Relaxed structures: I41/a BaMoO4(101) on P63mc CdS(10-10)

3 cells of BaMoO4(101) on 4 of CdS(10-10), with [1-3-1] along [2-42-3]; the film is strained by −1.0% and −2.1% in the plane and +1.7% along its normal. The learned potential PET-MAD placed the film on the substrate, for up to three pairs of terminations. DFT then relaxed up to 6 Å on each side of the interface, with the rest of the substrate held and the rest of the film rigid, and the same atoms of each slab alone.

The interface (24 Ba, 48 Cd, 24 Mo, 96 O and 48 S atoms), relaxed in r2SCAN+rVV10:
240
Lattice="8.2985 6.7608 0 -8.2985 6.7608 0 0 0 56" pbc="T T F"
S -2.075 4.019 7.549
S 2.075 4.019 7.549
S -2.075 10.78 7.549
S 2.075 10.78 7.549
Cd -6.221 6.305 8.301
Cd -2.071 6.305 8.301
Cd 2.078 6.305 8.301
Cd 6.227 6.305 8.301
Cd 0 3.365 8.79
Cd -4.149 10.125 8.79
Cd 0 10.125 8.79
Cd 4.149 10.125 8.79
S 0.002 0.775 8.938
S -4.147 7.536 8.938
S 0.002 7.536 8.938
S 4.151 7.536 8.938
S -4.149 4.176 11.255
S 0 4.176 11.255
S 4.149 4.176 11.255
S 0 10.937 11.255
Cd -4.149 6.713 11.357
Cd 0 6.713 11.357
Cd 4.149 6.713 11.357
Cd 0 13.474 11.357
Cd -2.075 3.383 12.482
Cd 2.075 3.383 12.482
S -6.224 7.603 12.482
S -2.075 7.603 12.482
S 2.075 7.603 12.482
S 6.224 7.603 12.482
Cd -2.075 10.144 12.482
Cd 2.075 10.144 12.482
S -2.075 4.223 14.877
S 2.075 4.223 14.877
Cd -6.224 6.764 14.877
Cd -2.075 6.764 14.877
Cd 2.075 6.764 14.877
Cd 6.224 6.763 14.877
S -2.075 10.984 14.877
S 2.075 10.984 14.877
S 0 0.842 16.075
Cd -4.149 3.383 16.075
Cd 0 3.383 16.075
Cd 4.149 3.383 16.075
S -4.149 7.603 16.075
S 0 7.603 16.075
S 4.149 7.603 16.075
Cd 0 10.144 16.075
Cd 0 0.003 18.47
S -4.149 4.223 18.47
S 0 4.223 18.47
S 4.149 4.223 18.47
Cd -4.149 6.763 18.47
Cd 0 6.764 18.47
Cd 4.149 6.763 18.47
S 0 10.984 18.47
Cd -2.075 3.383 19.668
Cd 2.075 3.383 19.668
S -6.224 7.603 19.668
S -2.075 7.603 19.668
S 2.075 7.603 19.668
S 6.224 7.603 19.668
Cd -2.075 10.144 19.668
Cd 2.075 10.144 19.668
S -2.075 4.223 22.064
S 2.075 4.223 22.064
Cd -6.224 6.764 22.064
Cd -2.075 6.764 22.064
Cd 2.075 6.764 22.064
Cd 6.224 6.763 22.064
S -2.075 10.984 22.064
S 2.075 10.984 22.064
S 4.161 7.688 23.149
S -0.007 0.889 23.182
S -4.159 7.612 23.195
S 0.005 7.626 23.19
Cd -0.017 3.437 23.27
Cd 4.161 3.395 23.257
Cd -0.002 10.165 23.344
Cd -4.137 3.469 23.37
Cd -4.128 6.622 25.522
Cd 8.219 6.739 25.499
Cd 4.18 6.943 25.52
S 4.018 4.325 25.638
Cd 0.027 6.775 25.58
S -0.048 4.182 25.707
S -0.071 10.954 25.815
S -3.983 4.088 25.89
Cd 2.039 2.966 26.304
S -2.1 7.64 26.558
S -6.22 7.344 26.719
S 2.079 7.571 26.72
Cd -2.286 10.097 26.822
Cd 2.08 10.044 26.86
S 6.225 7.293 26.969
Cd -1.88 3.001 27.091
O -3.122 10.727 28.896
O -1.05 3.919 29.007
O 2.024 10.744 29.006
Ba 3.357 6.128 29.132
Ba 0.341 12.942 29.14
Ba -2.486 6.203 29.233
O 0.922 1.926 29.539
O 3.886 8.635 29.627
O -1.55 8.54 29.794
O 1.193 7.624 30.133
O -4.547 7.662 30.067
Mo 0.227 3.379 30.191
O 6.601 7.595 30.195
O 1.581 4.525 30.297
Mo -2.242 10.046 30.321
Mo 3.11 10.052 30.281
O -3.9 4.468 30.578
O -0.919 11.182 30.636
O -0.881 6.002 31.318
O 4.598 6.022 31.437
O -6.502 6.064 31.376
Mo -5.227 7.282 31.631
Mo 0.36 7.259 31.619
Mo 5.864 7.249 31.733
O -0.391 3.073 31.822
O 2.336 9.74 31.842
O -3.202 9.821 31.79
O 2.349 1.927 32.434
O -0.394 8.658 32.433
O 5.149 8.687 32.491
O 1.594 6.633 32.735
O -3.909 6.68 32.663
O 7.139 6.635 32.801
Ba 3.04 4.444 32.931
Ba -2.446 4.467 32.946
Ba 0.344 11.202 32.986
Ba 0.288 1.649 34.232
Ba -2.478 8.409 34.232
Ba 3.054 8.409 34.232
O -6.502 6.208 34.47
O -0.97 6.208 34.47
O 4.562 6.207 34.47
O -4.55 4.163 34.756
O 0.982 4.163 34.756
O -1.784 10.924 34.756
O -1.798 3.148 35.224
O 3.735 3.148 35.224
O 0.968 9.909 35.224
Mo -5.248 5.584 35.551
Mo 0.285 5.584 35.551
Mo 5.817 5.584 35.551
O -3.976 6.792 35.785
O 1.556 6.792 35.785
O 7.088 6.792 35.785
O 1.791 1.55 36.586
O -0.975 8.311 36.586
O 4.557 8.311 36.586
Mo -2.474 2.762 36.819
Mo 3.058 2.762 36.819
Mo 0.292 9.523 36.819
O -5.927 5.197 37.145
O -0.395 5.197 37.145
O 5.137 5.197 37.145
O -3.178 4.183 37.61
O 2.354 4.183 37.61
O -0.412 10.944 37.61
O -1.215 2.143 37.898
O -3.981 8.904 37.898
O 1.551 8.904 37.898
Ba -8.012 6.699 38.14
Ba -2.48 6.699 38.14
Ba 3.053 6.699 38.14
Ba 0.288 3.864 39.428
Ba -2.478 10.624 39.428
Ba 3.054 10.624 39.428
O 1.796 1.662 39.667
O -0.97 8.422 39.667
O 4.562 8.422 39.667
O -4.55 6.378 39.952
O 0.982 6.378 39.952
O 6.514 6.378 39.952
O -1.798 5.363 40.42
O 3.735 5.363 40.42
O 0.968 12.124 40.42
Mo -5.248 7.799 40.748
Mo 0.285 7.799 40.748
Mo 5.817 7.799 40.748
O -1.21 2.246 40.981
O -3.976 9.007 40.981
O 1.556 9.007 40.981
O -3.741 3.765 41.782
O 1.791 3.765 41.782
O -0.975 10.526 41.782
Mo -2.474 4.977 42.015
Mo 3.058 4.977 42.015
Mo 0.292 11.738 42.015
O -5.927 7.412 42.342
O -0.395 7.412 42.342
O 5.137 7.412 42.342
O -3.178 6.398 42.806
O 2.354 6.398 42.806
O -0.412 13.159 42.806
O -1.215 4.358 43.094
O 4.317 4.358 43.094
O 1.551 11.119 43.094
Ba 0.286 2.153 43.336
Ba -2.48 8.914 43.336
Ba 3.053 8.914 43.336
Ba -5.261 6.127 44.619
Ba 0.271 6.127 44.619
Ba 5.803 6.127 44.619
O -3.803 3.882 44.884
O 1.73 3.881 44.884
O -1.037 10.642 44.884
O -1.783 1.87 45.173
O -4.549 8.631 45.173
O 0.983 8.631 45.173
O -7.302 7.561 45.739
O -1.77 7.561 45.739
O 3.762 7.561 45.739
Mo -2.505 3.295 45.94
Mo 3.028 3.295 45.94
Mo 0.261 10.056 45.94
O -1.204 4.496 46.133
O 4.329 4.496 46.133
O 1.562 11.257 46.133
O -3.934 6.105 47.025
O 1.598 6.105 47.025
O 7.131 6.105 47.025
Mo 0.207 0.455 47.298
Mo -2.559 7.216 47.298
Mo 2.974 7.216 47.298
O -3.167 3.034 47.541
O 2.366 3.034 47.541
O -0.401 9.795 47.541
O -0.403 1.925 48.039
O -3.17 8.686 48.039
O 2.363 8.686 48.039
Ba -5.354 4.39 48.332
Ba 0.178 4.39 48.332
Ba -2.588 11.151 48.332
O -7.011 6.425 48.437
O -1.478 6.425 48.437
O 4.054 6.425 48.437

The strained slab of I41/a BaMoO4(101) alone (24 Ba, 24 Mo and 96 O atoms), relaxed in r2SCAN+rVV10:
144
Lattice="8.2985 6.7608 0 -8.2985 6.7608 0 0 0 33.6" pbc="T T F"
O -0.721 4.156 7.178
O 4.81 4.159 7.179
O 2.046 10.92 7.18
Ba -2.382 6.189 7.306
Ba 3.149 6.192 7.31
Ba 0.383 12.949 7.308
O 0.966 1.896 7.577
O -1.803 8.659 7.574
O 3.733 8.662 7.578
O -4.571 7.539 8.075
O 0.959 7.542 8.074
O 6.491 7.539 8.074
Mo 0.355 3.363 8.325
Mo -2.413 10.125 8.324
Mo 3.122 10.127 8.327
O -3.8 4.472 8.613
O 1.732 4.468 8.61
O -1.035 11.229 8.61
O -6.522 6.069 9.489
O -0.993 6.071 9.488
O 4.542 6.07 9.491
Mo -5.224 7.273 9.68
Mo 0.307 7.274 9.679
Mo 5.841 7.274 9.68
O -0.439 3.005 9.878
O -3.206 9.765 9.878
O 2.327 9.767 9.879
O 2.346 1.94 10.438
O -0.419 8.701 10.439
O 5.114 8.701 10.439
O -3.919 6.687 10.729
O 1.613 6.686 10.726
O 7.147 6.687 10.727
Ba -2.469 4.442 11.002
Ba 3.063 4.442 11.002
Ba 0.298 11.203 11.002
Ba 0.284 1.652 12.274
Ba -2.482 8.413 12.274
Ba 3.05 8.413 12.274
O -6.506 6.211 12.513
O -0.974 6.211 12.513
O 4.559 6.211 12.513
O -4.554 4.166 12.798
O 0.978 4.166 12.798
O -1.788 10.927 12.798
O -1.802 3.151 13.266
O 3.731 3.151 13.266
O 0.965 9.912 13.266
Mo -5.251 5.588 13.594
Mo 0.281 5.588 13.594
Mo 5.813 5.588 13.594
O -3.98 6.795 13.827
O 1.552 6.795 13.827
O 7.085 6.795 13.827
O 1.787 1.554 14.628
O -0.979 8.315 14.628
O 4.553 8.315 14.628
Mo -2.478 2.765 14.861
Mo 3.054 2.765 14.861
Mo 0.288 9.526 14.861
O -5.931 5.201 15.188
O -0.399 5.201 15.188
O 5.133 5.201 15.188
O -3.182 4.187 15.652
O 2.351 4.186 15.652
O -0.416 10.947 15.652
O -1.219 2.147 15.94
O -3.985 8.907 15.94
O 1.547 8.907 15.94
Ba -8.016 6.702 16.182
Ba -2.483 6.702 16.182
Ba 3.049 6.702 16.182
Ba 0.284 3.867 17.471
Ba -2.482 10.628 17.471
Ba 3.05 10.628 17.471
O 1.792 1.665 17.709
O -0.974 8.426 17.709
O 4.559 8.426 17.709
O -4.554 6.381 17.995
O 0.978 6.381 17.995
O 6.511 6.381 17.995
O -1.801 5.366 18.463
O 3.731 5.366 18.463
O 0.965 12.127 18.463
Mo -5.252 7.803 18.791
Mo 0.281 7.803 18.791
Mo 5.813 7.803 18.791
O -1.214 2.249 19.024
O -3.98 9.01 19.024
O 1.552 9.01 19.024
O -3.745 3.769 19.825
O 1.787 3.769 19.825
O -0.979 10.53 19.825
Mo -2.478 4.98 20.058
Mo 3.054 4.98 20.058
Mo 0.288 11.741 20.058
O -5.931 7.416 20.384
O -0.399 7.416 20.384
O 5.133 7.416 20.384
O -3.182 6.402 20.849
O 2.351 6.402 20.849
O -0.416 13.162 20.849
O -1.219 4.361 21.137
O 4.313 4.361 21.137
O 1.547 11.122 21.137
Ba 0.283 2.156 21.379
Ba -2.483 8.917 21.379
Ba 3.049 8.917 21.379
Ba -5.265 6.13 22.662
Ba 0.267 6.13 22.662
Ba 5.799 6.13 22.662
O -3.806 3.885 22.926
O 1.726 3.885 22.926
O -1.04 10.646 22.926
O -1.787 1.873 23.215
O -4.553 8.634 23.215
O 0.979 8.634 23.215
O -7.306 7.564 23.781
O -1.774 7.564 23.781
O 3.759 7.564 23.781
Mo -2.509 3.299 23.982
Mo 3.024 3.299 23.982
Mo 0.258 10.059 23.982
O -1.208 4.499 24.176
O 4.325 4.499 24.176
O 1.559 11.26 24.176
O -3.938 6.108 25.067
O 1.594 6.108 25.067
O 7.127 6.108 25.067
Mo 0.204 0.458 25.341
Mo -2.562 7.219 25.341
Mo 2.97 7.219 25.341
O -3.171 3.038 25.584
O 2.362 3.038 25.584
O -0.404 9.798 25.584
O -0.407 1.928 26.081
O -3.173 8.689 26.081
O 2.359 8.689 26.081
Ba -5.358 4.393 26.375
Ba 0.175 4.393 26.375
Ba -2.592 11.154 26.375
O -7.014 6.429 26.48
O -1.482 6.429 26.48
O 4.05 6.429 26.48
